Relaxed structures from a DFT study of a vacancy of Pb paired with a vacancy of O at the head-to-tail 90° domain wall on (101) in tetragonal PbTiO3

They can include metastable forms and reference structures, such as a clean host or a free molecule. Learned potentials proposed many of the starting structures, and made any amorphous part.

The defect with the wall at one place (O155Pb51Ti52), relaxed in r2SCAN+rVV10:
258
Lattice="5.7218 7.7498 0 -5.7218 7.7498 0 2.3966 -0.0001 37.0891" pbc="T T T"
O 1.107 1.937 0.387
O -1.746 5.813 0.447
O 1.107 5.812 0.388
O 3.976 5.813 0.447
O -1.746 9.687 0.446
O 1.107 9.687 0.388
O 3.976 9.688 0.448
O 1.107 13.562 0.388
O -0.292 3.876 1.815
O -0.293 7.75 1.815
O 5.43 7.751 1.815
O -0.293 11.626 1.815
Ti -0.49 1.939 2.063
Ti -0.49 5.813 2.063
Ti -0.491 9.688 2.062
Ti -0.49 13.564 2.063
Pb 2.268 3.877 2.188
Pb -3.454 7.751 2.189
Pb 2.267 7.752 2.189
Pb 2.267 11.626 2.189
O 1.055 1.939 3.246
O 1.054 5.814 3.249
O 1.053 9.688 3.249
O 1.054 13.562 3.248
O -1.804 5.812 3.264
O 3.918 5.815 3.264
O -1.806 9.688 3.262
O 3.919 9.689 3.266
O 2.371 3.878 4.668
O -3.351 7.751 4.668
O 2.37 7.753 4.669
O 2.37 11.626 4.669
Ti -3.609 5.814 4.929
Ti 2.113 5.815 4.928
Ti -3.607 9.69 4.925
Ti 2.11 9.689 4.929
Pb -0.868 3.878 5.035
Pb -0.867 7.75 5.036
Pb 4.854 7.753 5.034
Pb -0.867 11.629 5.035
O 0.811 1.94 6.111
O -2.046 5.814 6.11
O 0.811 5.814 6.116
O 3.677 5.815 6.108
O -2.043 9.689 6.103
O 0.808 9.689 6.115
O 3.673 9.69 6.113
O 0.81 13.565 6.115
O -0.741 3.878 7.537
O -0.741 7.751 7.535
O 4.983 7.753 7.537
O -0.741 11.628 7.534
Ti -1.008 5.813 7.792
Ti 4.716 5.818 7.789
Ti -1.005 9.69 7.784
Ti 4.71 9.691 7.789
Pb 1.734 3.883 7.896
Pb -3.986 7.751 7.896
Pb 1.734 7.754 7.912
Pb 1.735 11.624 7.911
O 0.567 1.942 8.956
O -2.311 5.815 8.979
O 0.562 5.824 8.976
O 3.414 5.816 8.977
O -2.311 9.691 8.963
O 0.567 9.69 8.971
O 3.422 9.689 8.991
O 0.565 13.556 8.971
O 1.863 3.885 10.391
O -3.861 7.749 10.39
O 1.871 7.756 10.406
O 1.873 11.624 10.408
Ti 1.586 1.943 10.63
Ti 1.611 13.569 10.646
Ti 1.607 5.814 10.653
Pb -1.375 7.736 10.746
Ti 1.599 9.689 10.661
Pb -1.376 11.646 10.739
Pb -1.375 3.86 10.803
Pb 4.345 7.774 10.795
O 0.296 1.943 11.821
O -2.543 5.812 11.831
O 3.178 5.824 11.829
O -2.556 9.688 11.79
O 0.293 9.692 11.837
O 0.315 13.536 11.848
O 0.316 5.842 11.86
O 3.163 9.69 11.868
O -1.259 7.763 13.232
O -1.254 11.617 13.223
O -1.26 3.891 13.29
O 4.475 7.746 13.287
Ti -1.574 9.692 13.441
Ti -1.505 5.833 13.525
Ti 4.225 5.803 13.516
Pb 1.254 7.675 13.598
Ti 4.186 9.69 13.582
Pb 1.247 11.689 13.568
Pb 1.229 3.881 13.691
Pb -4.488 7.781 13.657
O -2.863 9.697 14.635
O 0.051 1.949 14.686
O -2.837 5.805 14.684
O 2.907 5.837 14.689
O 0.061 5.892 14.728
O -0.004 9.69 14.68
O 0.078 13.486 14.689
O 2.908 9.677 14.793
O 1.313 3.904 16.123
O -4.405 7.748 16.092
O 1.457 7.826 16.215
Ti 0.961 9.683 16.205
O 1.478 11.528 16.23
Ti 1.104 1.951 16.421
Ti 1.197 13.537 16.383
Pb 3.866 3.856 16.55
Pb -1.684 4.019 16.471
Ti 1.162 5.881 16.462
Pb 4.043 7.605 16.49
Pb -1.851 7.787 16.553
O -0.285 1.936 17.538
O -2.998 5.84 17.494
O 2.729 5.792 17.536
O -3.073 9.69 17.522
O -0.225 9.707 17.527
O -0.164 13.574 17.523
O -0.206 5.789 17.582
O 3.927 11.532 18.822
O 4.045 3.895 18.938
O 4.006 7.816 18.876
O -1.739 7.736 18.968
Ti -1.689 5.832 19.248
Ti 3.913 5.856 19.256
Ti -1.675 9.665 19.273
Pb 1.167 3.933 19.411
Pb 6.895 7.695 19.387
Ti 4.081 9.682 19.376
Pb 1.046 11.621 19.382
O 2.618 1.943 20.406
O 2.596 5.763 20.446
O 5.447 5.858 20.371
O 2.631 9.74 20.443
O 2.576 13.554 20.359
O -0.331 5.644 20.453
O 5.496 9.711 20.471
O -0.293 9.775 20.454
O 1.198 3.848 21.816
O 6.895 7.755 21.774
O 1.134 11.659 21.783
O 1.102 7.738 21.882
Ti 1.028 5.854 22.047
Ti 1.039 9.614 22.007
Ti 1.076 1.943 22.122
Ti 1.033 13.556 22.082
Pb 3.836 3.871 22.162
Pb -1.87 7.744 22.179
Pb 3.763 7.738 22.18
Pb 3.777 11.63 22.171
O 2.547 1.912 23.249
O 2.503 5.819 23.217
O 2.504 9.694 23.203
O 2.51 13.569 23.216
O -0.352 5.792 23.274
O 5.362 5.829 23.27
O -0.346 9.692 23.259
O 5.396 9.679 23.3
O 3.941 3.879 24.646
O -1.764 7.741 24.642
O 3.924 7.752 24.637
O 3.932 11.618 24.652
Ti -1.57 5.803 24.901
Ti 4.141 5.813 24.901
Ti -1.568 9.686 24.883
Ti 4.152 9.685 24.901
Pb 1.39 3.892 25.019
Pb 7.115 7.74 25.032
Pb 1.375 7.756 25.007
Pb 1.381 11.592 25.008
O 2.604 1.931 26.082
O -0.26 5.8 26.101
O 2.594 5.811 26.081
O 5.454 5.82 26.095
O -0.258 9.69 26.09
O 2.59 9.685 26.078
O 5.451 9.68 26.108
O 2.599 13.563 26.08
O 1.277 3.872 27.5
O 1.271 7.747 27.504
O 6.997 7.747 27.503
O 1.272 11.622 27.495
Ti 1.533 1.937 27.754
Ti 1.526 5.813 27.76
Ti 1.527 9.683 27.756
Ti 1.53 13.555 27.755
Pb 4.507 3.872 27.867
Pb -1.217 7.75 27.869
Pb 4.51 7.749 27.872
Pb 4.508 11.619 27.871
O 2.833 1.935 28.946
O -0.038 5.808 28.941
O 2.829 5.811 28.947
O 5.684 5.809 28.939
O -0.04 9.687 28.937
O 2.83 9.686 28.944
O 5.687 9.686 28.943
O 2.831 13.557 28.945
O 4.37 3.873 30.364
O -1.35 7.748 30.362
O 4.372 7.748 30.366
O 4.372 11.622 30.368
Ti -1.09 5.81 30.618
Ti 4.633 5.81 30.617
Ti -1.091 9.686 30.617
Ti 4.635 9.686 30.618
Pb 1.893 3.874 30.73
Pb 1.894 7.749 30.731
Pb 7.615 7.748 30.729
Pb 1.894 11.622 30.731
O 3.059 1.935 31.796
O 0.212 5.811 31.807
O 3.059 5.811 31.797
O 5.935 5.81 31.806
O 0.212 9.686 31.805
O 3.059 9.685 31.797
O 5.935 9.685 31.809
O 3.058 13.562 31.797
O 1.751 3.874 33.224
O 1.751 7.749 33.225
O 7.473 7.748 33.224
O 1.752 11.623 33.224
Ti 1.999 1.936 33.477
Ti 2 5.811 33.477
Ti 2 9.686 33.477
Ti 1.999 13.561 33.477
Pb 4.989 3.874 33.584
Pb -0.732 7.749 33.584
Pb 4.989 7.749 33.584
Pb 4.99 11.624 33.585
O 3.308 1.936 34.668
O 0.432 5.811 34.653
O 3.308 5.811 34.669
O 6.154 5.811 34.652
O 0.432 9.687 34.652
O 3.309 9.687 34.669
O 6.154 9.686 34.653
O 3.308 13.561 34.669
O 4.831 3.875 36.064
O -0.89 7.749 36.064
O 4.832 7.75 36.064
O 4.831 11.624 36.065
Ti -0.705 5.812 36.334
Ti 5.016 5.813 36.334
Ti -0.705 9.688 36.334
Ti 5.016 9.687 36.335
Pb 2.279 3.875 36.412
Pb 2.279 7.75 36.413
Pb 8.001 7.75 36.412
Pb 2.279 11.625 36.413

The defect with the wall at one place (O155Pb51Ti52), relaxed in r2SCAN+rVV10:
258
Lattice="5.7218 7.7498 0 -5.7218 7.7498 0 2.1353 -0.0001 37.0891" pbc="T T T"
O 1.094 1.938 0.383
O -1.759 5.813 0.444
O 1.094 5.813 0.384
O 3.963 5.813 0.444
O -1.759 9.688 0.443
O 1.094 9.688 0.385
O 3.962 9.688 0.444
O 1.094 13.563 0.384
O -0.306 3.877 1.811
O -0.307 7.752 1.811
O 5.416 7.752 1.811
O -0.307 11.627 1.811
Ti -0.502 1.94 2.058
Ti -0.503 5.815 2.059
Ti -0.503 9.69 2.058
Ti -0.502 13.565 2.059
Pb 2.257 3.879 2.184
Pb -3.464 7.753 2.184
Pb 2.256 7.753 2.185
Pb 2.256 11.628 2.185
O 1.042 1.94 3.242
O 1.04 5.816 3.245
O 1.04 9.69 3.245
O 1.04 13.564 3.244
O -1.818 5.813 3.26
O 3.904 5.817 3.259
O -1.819 9.69 3.258
O 3.905 9.69 3.261
O 2.357 3.879 4.663
O -3.366 7.752 4.663
O 2.356 7.754 4.665
O 2.355 11.627 4.665
Ti -3.623 5.816 4.924
Ti 2.099 5.817 4.924
Ti -3.622 9.691 4.921
Ti 2.096 9.691 4.925
Pb -0.882 3.879 5.031
Pb -0.881 7.752 5.031
Pb 4.84 7.755 5.03
Pb -0.88 11.631 5.03
O 0.796 1.942 6.106
O -2.06 5.816 6.106
O 0.796 5.815 6.112
O 3.662 5.817 6.104
O -2.058 9.691 6.099
O 0.793 9.691 6.111
O 3.659 9.691 6.109
O 0.795 13.567 6.111
O -0.756 3.88 7.534
O -0.756 7.753 7.531
O 4.967 7.754 7.533
O -0.756 11.63 7.53
Ti -1.024 5.814 7.788
Ti 4.7 5.82 7.785
Ti -1.02 9.692 7.779
Ti 4.695 9.692 7.785
Pb 1.719 3.885 7.892
Pb -4.001 7.753 7.892
Pb 1.719 7.756 7.907
Pb 1.72 11.626 7.907
O 0.551 1.943 8.952
O -2.326 5.817 8.975
O 0.546 5.825 8.971
O 3.398 5.818 8.973
O -2.326 9.693 8.959
O 0.552 9.692 8.966
O 3.406 9.691 8.988
O 0.549 13.558 8.967
O 1.848 3.886 10.386
O -3.875 7.751 10.386
O 1.856 7.757 10.402
O 1.857 11.626 10.403
Ti 1.571 1.945 10.627
Ti 1.593 5.815 10.648
Ti 1.596 13.571 10.641
Pb -1.389 7.739 10.741
Ti 1.585 9.691 10.656
Pb -1.39 11.647 10.734
Pb -1.388 3.862 10.8
Pb 4.331 7.775 10.792
O 0.281 1.945 11.817
O -2.558 5.812 11.827
O 3.164 5.825 11.825
O -2.571 9.691 11.787
O 0.277 9.693 11.83
O 0.301 13.539 11.843
O 0.301 5.842 11.855
O 3.148 9.692 11.866
O -1.271 7.764 13.226
O -1.264 11.619 13.218
O -1.27 3.891 13.286
O 4.463 7.747 13.282
Ti -1.583 9.693 13.437
Ti -1.516 5.834 13.518
Ti 4.215 5.804 13.51
Pb 1.245 7.675 13.591
Ti 4.177 9.691 13.577
Pb 1.236 11.691 13.561
Pb 1.22 3.88 13.687
Pb -4.497 7.781 13.656
O -2.869 9.699 14.633
O 0.042 1.947 14.683
O -2.845 5.807 14.68
O 2.898 5.836 14.684
O 0.051 5.891 14.721
O -0.01 9.69 14.668
O 0.068 13.492 14.685
O 2.9 9.677 14.791
O 1.304 3.901 16.119
O -4.406 7.749 16.092
O 1.449 7.824 16.205
Ti 0.958 9.684 16.194
O 1.47 11.534 16.219
Ti 1.094 1.949 16.417
Ti 1.191 13.534 16.378
Pb -1.691 4.018 16.466
Ti 1.148 5.881 16.452
Pb 4.035 7.6 16.482
Pb -1.866 11.6 16.547
Pb -1.853 7.789 16.553
O -0.293 1.93 17.529
O -3.001 5.836 17.492
O 2.717 5.79 17.533
O -3.077 9.696 17.526
O -0.225 9.711 17.512
O -0.165 13.575 17.52
O -0.212 5.791 17.574
O 3.912 11.53 18.816
O 3.979 7.812 18.872
O -1.693 11.645 18.939
O -1.775 7.737 18.963
Ti -1.765 5.837 19.244
Ti 3.845 5.847 19.251
Ti -1.76 9.656 19.274
Pb 1.059 3.949 19.416
Ti 4.023 9.683 19.375
Pb 0.943 11.594 19.383
Pb 1.07 15.434 19.393
O 2.567 1.94 20.407
O 2.539 5.757 20.436
O 5.396 5.859 20.382
O 2.586 9.736 20.43
O 2.53 13.559 20.353
O -0.385 5.64 20.459
O 5.444 9.705 20.474
O -0.349 9.772 20.458
O 1.102 3.844 21.831
O 6.799 7.753 21.791
O 1.045 11.655 21.799
O 1.009 7.734 21.911
Ti 0.848 9.622 22.041
Ti 0.846 5.851 22.07
Ti 0.854 13.555 22.101
Ti 0.906 1.941 22.152
Pb 3.623 3.881 22.174
Pb -2.09 7.734 22.191
Pb 3.535 7.747 22.162
Pb 3.572 11.621 22.172
O 2.378 5.8 23.228
O 2.383 9.7 23.215
O 2.377 13.574 23.229
O 2.416 1.908 23.264
O -0.482 5.791 23.302
O 5.23 5.819 23.295
O -0.471 9.689 23.291
O 5.262 9.681 23.324
O 3.744 7.75 24.645
O 3.766 3.872 24.663
O -1.934 7.74 24.658
O 3.754 11.619 24.666
Ti -1.813 5.802 24.914
Ti 3.897 5.814 24.904
Ti -1.815 9.685 24.908
Ti 3.907 9.682 24.904
Pb 1.12 3.899 25.03
Pb 6.839 7.733 25.046
Pb 1.107 7.756 25.015
Pb 1.115 11.591 25.017
O 2.391 1.926 26.097
O -0.473 5.796 26.107
O 2.377 5.808 26.09
O 5.239 5.824 26.096
O -0.468 9.687 26.101
O 2.373 9.683 26.085
O 5.235 9.675 26.11
O 2.384 13.565 26.092
O 1.039 3.869 27.499
O 1.033 7.746 27.505
O 6.757 7.746 27.503
O 1.034 11.623 27.494
Ti 1.278 1.936 27.759
Ti 1.273 5.813 27.762
Ti 1.273 9.682 27.756
Ti 1.277 13.554 27.759
Pb 4.252 3.874 27.864
Pb -1.472 7.748 27.869
Pb 4.254 7.748 27.866
Pb 4.253 11.616 27.867
O -0.286 5.806 28.943
O 2.58 5.809 28.949
O 5.436 5.808 28.941
O -0.288 9.687 28.94
O 2.579 9.686 28.945
O 5.439 9.685 28.945
O 2.581 13.556 28.949
O 2.582 1.934 28.951
O 4.113 3.873 30.363
O -1.607 7.747 30.36
O 4.115 7.747 30.364
O 4.114 11.621 30.366
Ti -1.351 5.809 30.617
Ti 4.371 5.81 30.615
Ti -1.352 9.686 30.615
Ti 4.372 9.685 30.617
Pb 1.632 3.874 30.729
Pb 1.632 7.749 30.729
Pb 7.353 7.748 30.729
Pb 1.632 11.621 30.729
O 2.798 1.934 31.796
O -0.05 5.811 31.807
O 2.797 5.811 31.796
O 5.672 5.81 31.805
O -0.05 9.686 31.805
O 2.797 9.684 31.796
O 5.673 9.685 31.808
O 2.797 13.561 31.796
O 1.485 3.874 33.221
O 1.484 7.749 33.221
O 7.206 7.748 33.221
O 1.485 11.623 33.221
Ti 1.73 1.937 33.474
Ti 1.73 5.812 33.474
Ti 1.73 9.687 33.474
Ti 1.73 13.561 33.474
Pb 4.721 3.875 33.581
Pb -1.001 7.75 33.581
Pb 4.721 7.749 33.581
Pb 4.721 11.625 33.581
O 0.163 5.811 34.65
O 5.885 5.811 34.65
O 0.163 9.687 34.649
O 3.039 1.937 34.667
O 3.039 5.812 34.667
O 3.039 9.687 34.667
O 5.885 9.687 34.651
O 3.039 13.561 34.667
O 4.558 3.875 36.06
O -1.163 7.75 36.06
O 4.559 7.75 36.061
O 4.558 11.625 36.061
Ti -0.979 5.813 36.33
Ti 4.743 5.813 36.33
Ti -0.979 9.688 36.33
Ti 4.743 9.688 36.331
Pb 2.006 3.876 36.409
Pb 2.006 7.751 36.409
Pb 7.728 7.751 36.409
Pb 2.006 11.626 36.409

The defect with the wall at one place (O155Pb51Ti52), relaxed in r2SCAN+rVV10:
258
Lattice="5.7218 7.7498 0 -5.7218 7.7498 0 3.3436 -0.0001 37.0891" pbc="T T T"
O -4.212 5.812 0.396
O 1.51 5.813 0.397
O -4.213 9.688 0.395
O 1.51 9.688 0.397
O -1.346 1.938 0.457
O -1.346 5.813 0.456
O -1.346 9.688 0.456
O -1.346 13.563 0.457
O 0.11 3.876 1.823
O 0.109 7.75 1.824
O 5.832 7.75 1.823
O 0.109 11.625 1.824
Ti -0.089 1.938 2.06
Ti -0.09 5.813 2.06
Ti -0.091 9.688 2.061
Ti -0.09 13.563 2.06
Pb 2.668 3.877 2.18
Pb -3.054 7.75 2.18
Pb 2.667 7.751 2.18
Pb 2.667 11.625 2.18
O 1.458 1.938 3.248
O -1.4 5.811 3.27
O 1.457 5.814 3.251
O 4.322 5.814 3.271
O -1.402 9.688 3.27
O 1.456 9.688 3.252
O 4.323 9.688 3.271
O 1.457 13.562 3.251
O 2.772 3.877 4.672
O -2.95 7.75 4.672
O 2.772 7.751 4.673
O 2.772 11.625 4.673
Ti -3.212 5.812 4.922
Ti 2.509 5.814 4.923
Ti -3.21 9.688 4.919
Ti 2.507 9.688 4.923
Pb -0.473 3.876 5.021
Pb -0.472 7.75 5.026
Pb 5.249 7.75 5.021
Pb -0.472 11.626 5.026
O 1.209 1.938 6.109
O -1.647 5.814 6.111
O 1.208 5.812 6.114
O 4.074 5.813 6.112
O -1.646 9.688 6.109
O 1.208 9.688 6.116
O 4.072 9.687 6.113
O 1.209 13.563 6.113
O -0.342 3.876 7.537
O -0.341 7.75 7.54
O 5.381 7.75 7.538
O -0.341 11.626 7.54
Ti -0.618 1.938 7.781
Ti -0.616 5.81 7.783
Ti -0.612 9.688 7.783
Ti -0.615 13.566 7.783
Pb 2.126 3.879 7.873
Pb -3.595 7.749 7.872
Pb 2.124 7.758 7.897
Pb 2.125 11.618 7.896
O 0.969 1.94 8.945
O -1.913 5.816 8.979
O 0.965 5.817 8.963
O 3.812 5.811 8.983
O -1.91 9.689 8.975
O 0.967 9.688 8.969
O 3.82 9.686 8.99
O 0.967 13.557 8.96
O 2.265 3.877 10.384
O -3.46 7.752 10.381
O 2.263 7.75 10.407
O 2.265 11.623 10.409
Ti 1.982 1.94 10.611
Ti 2.009 5.805 10.627
Ti 2.012 13.572 10.623
Pb -0.983 7.729 10.729
Ti 1.994 9.687 10.66
Pb -0.984 11.65 10.731
Pb -0.986 3.852 10.787
Pb 4.733 7.774 10.788
O 0.682 1.939 11.794
O -2.152 5.822 11.823
O 0.705 5.835 11.83
O 3.567 5.809 11.836
O -2.167 9.687 11.819
O 0.683 9.69 11.837
O 0.708 13.538 11.828
O 3.553 9.684 11.866
O -0.836 7.768 13.231
O -0.836 11.608 13.233
O -0.881 3.884 13.262
O 4.854 7.744 13.274
Ti -1.151 9.688 13.434
Ti -1.083 5.82 13.521
Ti 4.641 5.809 13.528
Pb 1.665 7.621 13.515
Pb 1.664 11.745 13.494
Pb 1.658 3.876 13.634
Pb -4.068 7.773 13.614
Ti 4.611 9.691 13.584
O 0.466 1.953 14.636
O 0.476 13.519 14.642
O -2.434 5.833 14.69
O 0.463 5.847 14.653
O 3.303 5.801 14.714
O -2.436 9.685 14.662
O 0.471 9.681 14.676
O 3.342 9.684 14.84
Ti 1.63 9.685 16.046
O 1.806 3.89 16.072
O -3.949 7.751 16.051
O 1.932 7.78 16.121
O 1.93 11.578 16.136
Ti 1.929 13.515 16.34
Ti 1.883 1.946 16.351
Ti 1.976 5.89 16.403
Pb -0.752 3.971 16.481
Pb 4.946 7.679 16.509
Pb -0.987 7.712 16.557
Pb -0.978 11.664 16.553
O 0.369 1.957 17.491
O 0.443 5.81 17.512
O 3.36 5.761 17.524
O -2.416 5.871 17.489
O -2.443 9.664 17.477
O 0.489 9.676 17.507
O 0.43 13.547 17.474
O -0.894 3.847 18.874
O -0.879 7.741 18.948
O 4.925 7.789 18.91
O -0.862 11.608 18.909
Ti -0.596 5.809 19.248
Ti 5.008 5.883 19.247
Ti -0.571 9.678 19.243
Ti 5.129 9.666 19.323
Pb 2.37 3.912 19.387
Pb -3.377 7.738 19.371
Pb 2.303 11.66 19.397
O 0.685 13.568 20.339
O 0.748 1.939 20.442
O 0.668 5.743 20.438
O -2.184 5.792 20.375
O -2.148 9.688 20.398
O 0.696 9.733 20.436
O 3.606 9.762 20.409
O 3.6 5.728 20.458
O 2.221 3.859 21.839
O -3.481 7.739 21.808
O 2.197 11.646 21.787
O 2.222 7.748 21.933
Ti 2.486 5.864 22.048
Ti 2.491 9.63 21.999
Ti 2.489 1.949 22.08
Ti 2.477 13.559 22.093
Pb -0.263 3.883 22.216
Pb 5.449 7.744 22.23
Pb -0.221 7.76 22.165
Pb -0.269 11.624 22.181
O 0.895 9.716 23.244
O 3.76 9.689 23.239
O 0.919 1.913 23.273
O -1.939 5.793 23.27
O 0.895 5.787 23.258
O 3.766 5.825 23.275
O -1.936 9.689 23.274
O 0.91 13.574 23.257
O -0.412 3.864 24.694
O -0.405 7.749 24.67
O 5.301 7.75 24.679
O -0.419 11.635 24.688
Ti -0.148 5.816 24.922
Ti 5.564 5.808 24.939
Ti -0.146 9.689 24.903
Ti 5.578 9.687 24.938
Pb 2.83 3.888 25.025
Pb -2.884 7.756 25.041
Pb 2.822 7.757 25.011
Pb 2.828 11.601 25.026
O 1.147 1.931 26.134
O -1.728 5.814 26.108
O 1.146 5.815 26.121
O 3.994 5.817 26.116
O -1.729 9.684 26.106
O 1.145 9.69 26.109
O 3.992 9.682 26.109
O 1.143 13.563 26.126
O 2.671 3.877 27.533
O -3.05 7.749 27.536
O 2.666 7.751 27.541
O 2.671 11.622 27.529
Ti 2.934 1.941 27.77
Ti 2.93 5.817 27.777
Ti 2.932 9.684 27.776
Ti 2.933 13.559 27.77
Pb 0.193 3.878 27.889
Pb 5.917 7.749 27.894
Pb 0.191 7.753 27.883
Pb 0.192 11.621 27.885
O 1.355 1.938 28.966
O -1.496 5.809 28.972
O 1.351 5.811 28.963
O 4.224 5.814 28.977
O -1.495 9.689 28.972
O 1.351 9.69 28.961
O 4.226 9.687 28.975
O 1.353 13.559 28.964
O 0.032 3.875 30.389
O 5.755 7.75 30.389
O 0.031 7.75 30.384
O 0.031 11.624 30.389
Ti 0.292 5.813 30.63
Ti 6.016 5.811 30.629
Ti 0.292 9.687 30.629
Ti 6.017 9.688 30.63
Pb 3.278 3.875 30.735
Pb 3.279 7.75 30.737
Pb -2.445 7.75 30.733
Pb 3.278 11.625 30.736
O 1.591 1.938 31.828
O -1.287 5.814 31.815
O 1.59 5.814 31.826
O 4.436 5.813 31.817
O -1.287 9.686 31.815
O 1.59 9.687 31.825
O 4.436 9.687 31.817
O 1.591 13.561 31.827
O 3.115 3.875 33.241
O -2.608 7.75 33.24
O 3.115 7.75 33.242
O 3.115 11.625 33.24
Ti 3.364 1.937 33.481
Ti 3.365 5.812 33.482
Ti 3.365 9.688 33.482
Ti 3.364 13.563 33.482
Pb 0.636 3.875 33.585
Pb 0.636 7.75 33.585
Pb 6.357 7.75 33.585
Pb 0.636 11.625 33.585
O 1.79 1.938 34.665
O -1.056 5.813 34.684
O 1.79 5.812 34.665
O 4.666 5.812 34.685
O -1.056 9.687 34.683
O 1.79 9.688 34.665
O 4.667 9.688 34.685
O 1.79 13.562 34.665
O 0.459 3.875 36.075
O 0.459 7.75 36.075
O 6.18 7.75 36.075
O 0.458 11.625 36.075
Ti 0.648 5.813 36.335
Ti 6.37 5.813 36.335
Ti 0.648 9.688 36.335
Ti 6.37 9.688 36.335
Pb 3.638 3.875 36.407
Pb -2.083 7.75 36.407
Pb 3.638 7.75 36.408
Pb 3.638 11.625 36.408
